Relaxed structures: MgScAu2Si2

Films of MgScAu2Si2 with (11-20) faces were cut to different thicknesses. Each has the bulk's composition, and bare surfaces. Indices refer to the conventional cell of the ordered crystal (P-6m2). The in-plane lattice was held at the bulk's, and all atoms relaxed.

MgScAu2Si2 (P-6m2), relaxed in PBEsol:
{"group": "P-6m2", "cell": {"a": 4.18, "c": 6.805}, "sites": [["Au", "2h", "1/3", "2/3", 0.281], ["Mg", "1b", 0, 0, 0.5], ["Sc", "1a", 0, 0, 0], ["Si", "2i", "2/3", "1/3", 0.1987]]}

MgScAu2Si2 (P-6m2), relaxed in r2SCAN+SOC:
{"group": "P-6m2", "cell": {"a": 4.177, "c": 6.899}, "sites": [["Au", "2h", "1/3", "2/3", 0.2829], ["Mg", "1b", 0, 0, 0.5], ["Sc", "1a", 0, 0, 0], ["Si", "2i", "2/3", "1/3", 0.1998]]}

The (11-20) surface of MgScAu2Si2 (P-6m2), 4.2 Å film, relaxed in r2SCAN:
12
Lattice="6.9008 0 0 0 7.2561 0 0 0 15.09" pbc="T T F"
Si 1.248 6.062 6.404
Si 5.653 6.062 6.404
Sc 0 3.645 6.527
Mg 3.45 3.562 6.506
Au 1.92 1.218 6.589
Au 4.98 1.218 6.589
Au 1.92 4.846 8.501
Au 4.98 4.846 8.501
Sc 0 0.017 8.563
Mg 3.45 7.19 8.584
Si 1.248 2.434 8.687
Si 5.653 2.434 8.687

The (11-20) surface of MgScAu2Si2 (P-6m2), 4.2 Å film, relaxed in PBEsol:
12
Lattice="6.8052 0 0 0 7.2397 0 0 0 15.09" pbc="T T F"
Si 1.251 6.045 6.398
Si 5.554 6.045 6.398
Sc 0 3.632 6.542
Mg 3.403 3.574 6.471
Au 1.893 1.211 6.597
Au 4.912 1.211 6.597
Sc 0 0.012 8.549
Au 1.893 4.831 8.493
Au 4.912 4.831 8.493
Mg 3.403 7.194 8.619
Si 1.251 2.425 8.692
Si 5.554 2.425 8.692

The (11-20) surface of MgScAu2Si2 (P-6m2), 4.2 Å film, relaxed in r2SCAN+SOC:
12
Lattice="6.8985 0 0 0 7.2353 0 0 0 15.09" pbc="T T F"
Si 1.254 6.053 6.401
Si 5.644 6.053 6.401
Mg 3.449 3.544 6.521
Sc 0 3.636 6.53
Au 1.923 1.21 6.606
Au 4.975 1.21 6.606
Au 1.923 4.828 8.484
Au 4.975 4.828 8.484
Sc 0 0.019 8.56
Mg 3.449 7.162 8.569
Si 1.254 2.435 8.689
Si 5.644 2.435 8.689

The (11-20) surface of MgScAu2Si2 (P-6m2), 6.3 Å film, relaxed in r2SCAN:
18
Lattice="6.9008 0 0 0 7.2561 0 0 0 17.1801" pbc="T T F"
Si 1.23 6.048 6.427
Si 5.671 6.048 6.427
Sc 0 3.655 6.488
Au 1.976 1.17 6.628
Au 4.925 1.17 6.628
Mg 3.45 3.603 6.608
Sc 0 0.021 8.59
Si 1.285 2.514 8.59
Si 5.616 2.514 8.59
Au 1.94 4.878 8.59
Au 4.961 4.878 8.59
Mg 3.45 7.11 8.59
Au 1.976 1.17 10.552
Au 4.925 1.17 10.552
Mg 3.45 3.603 10.572
Sc 0 3.655 10.692
Si 1.23 6.048 10.753
Si 5.671 6.048 10.753

The (11-20) surface of MgScAu2Si2 (P-6m2), 6.3 Å film, relaxed in PBEsol:
18
Lattice="6.8052 0 0 0 7.2397 0 0 0 17.1801" pbc="T T F"
Si 1.234 6.028 6.429
Si 5.571 6.028 6.429
Sc 0 3.635 6.512
Au 1.932 1.167 6.618
Au 4.873 1.167 6.618
Mg 3.403 3.609 6.567
Sc 0 0.026 8.59
Si 1.303 2.501 8.59
Si 5.502 2.501 8.59
Au 1.903 4.87 8.59
Au 4.902 4.87 8.59
Mg 3.403 7.119 8.59
Au 1.932 1.167 10.562
Au 4.873 1.167 10.562
Mg 3.403 3.609 10.613
Sc 0 3.635 10.668
Si 1.234 6.028 10.751
Si 5.571 6.028 10.751

The (11-20) surface of MgScAu2Si2 (P-6m2), 6.3 Å film, relaxed in r2SCAN+SOC:
18
Lattice="6.8985 0 0 0 7.2353 0 0 0 17.1801" pbc="T T F"
Si 1.235 6.035 6.43
Si 5.664 6.035 6.43
Sc 0 3.642 6.506
Au 1.978 1.166 6.636
Au 4.92 1.166 6.636
Mg 3.449 3.593 6.607
Sc 0 0.022 8.59
Si 1.308 2.501 8.59
Si 5.591 2.501 8.59
Au 1.938 4.864 8.59
Au 4.96 4.864 8.59
Mg 3.449 7.091 8.59
Au 1.978 1.166 10.544
Au 4.92 1.166 10.544
Mg 3.449 3.593 10.573
Sc 0 3.642 10.674
Si 1.235 6.035 10.75
Si 5.664 6.035 10.75

The (11-20) surface of MgScAu2Si2 (P-6m2), 8.4 Å film, relaxed in r2SCAN:
24
Lattice="6.9008 0 0 0 7.2561 0 0 0 19.2701" pbc="T T F"
Si 1.288 6.015 6.387
Si 5.612 6.015 6.387
Sc 0 3.698 6.549
Au 1.996 1.132 6.602
Au 4.905 1.132 6.602
Mg 3.45 3.669 6.633
Sc 0 7.255 8.528
Si 1.307 2.471 8.575
Si 5.594 2.471 8.575
Au 1.925 4.88 8.634
Au 4.976 4.88 8.634
Mg 3.45 7.173 8.687
Au 1.925 1.252 10.636
Au 4.976 1.252 10.636
Mg 3.45 3.545 10.583
Sc 0 3.627 10.742
Si 1.307 6.099 10.695
Si 5.594 6.099 10.695
Mg 3.45 0.041 12.637
Sc 0 0.07 12.721
Au 1.996 4.76 12.668
Au 4.905 4.76 12.668
Si 1.288 2.387 12.883
Si 5.612 2.387 12.883

The (11-20) surface of MgScAu2Si2 (P-6m2), 8.4 Å film, relaxed in PBEsol:
24
Lattice="6.8052 0 0 0 7.2397 0 0 0 19.2701" pbc="T T F"
Si 1.286 5.999 6.392
Si 5.519 5.999 6.392
Au 1.954 1.136 6.597
Au 4.851 1.136 6.597
Sc 0 3.672 6.559
Mg 3.403 3.665 6.589
Sc 0 0.002 8.533
Si 1.307 2.462 8.581
Si 5.498 2.462 8.581
Au 1.889 4.866 8.628
Au 4.916 4.866 8.628
Mg 3.403 7.171 8.666
Au 1.889 1.247 10.643
Au 4.916 1.247 10.643
Mg 3.403 3.552 10.604
Sc 0 3.622 10.737
Si 1.307 6.082 10.689
Si 5.498 6.082 10.689
Mg 3.403 0.046 12.681
Sc 0 0.052 12.711
Au 1.954 4.756 12.673
Au 4.851 4.756 12.673
Si 1.286 2.379 12.878
Si 5.519 2.379 12.878

The (11-20) surface of MgScAu2Si2 (P-6m2), 8.4 Å film, relaxed in r2SCAN+SOC:
24
Lattice="6.8985 0 0 0 7.2353 0 0 0 19.2701" pbc="T T F"
Si 1.287 6.006 6.392
Si 5.611 6.006 6.392
Au 2.001 1.128 6.618
Au 4.898 1.128 6.618
Sc 0 3.682 6.567
Mg 3.449 3.65 6.634
Sc 0 -0.001 8.537
Si 1.327 2.462 8.58
Si 5.572 2.462 8.58
Au 1.925 4.866 8.63
Au 4.974 4.866 8.63
Mg 3.449 7.157 8.689
Au 1.925 1.248 10.64
Au 4.974 1.248 10.64
Mg 3.449 3.54 10.581
Sc 0 3.617 10.733
Si 1.327 6.079 10.69
Si 5.572 6.079 10.69
Mg 3.449 0.033 12.636
Sc 0 0.064 12.704
Au 2.001 4.746 12.652
Au 4.898 4.746 12.652
Si 1.287 2.388 12.878
Si 5.611 2.388 12.878
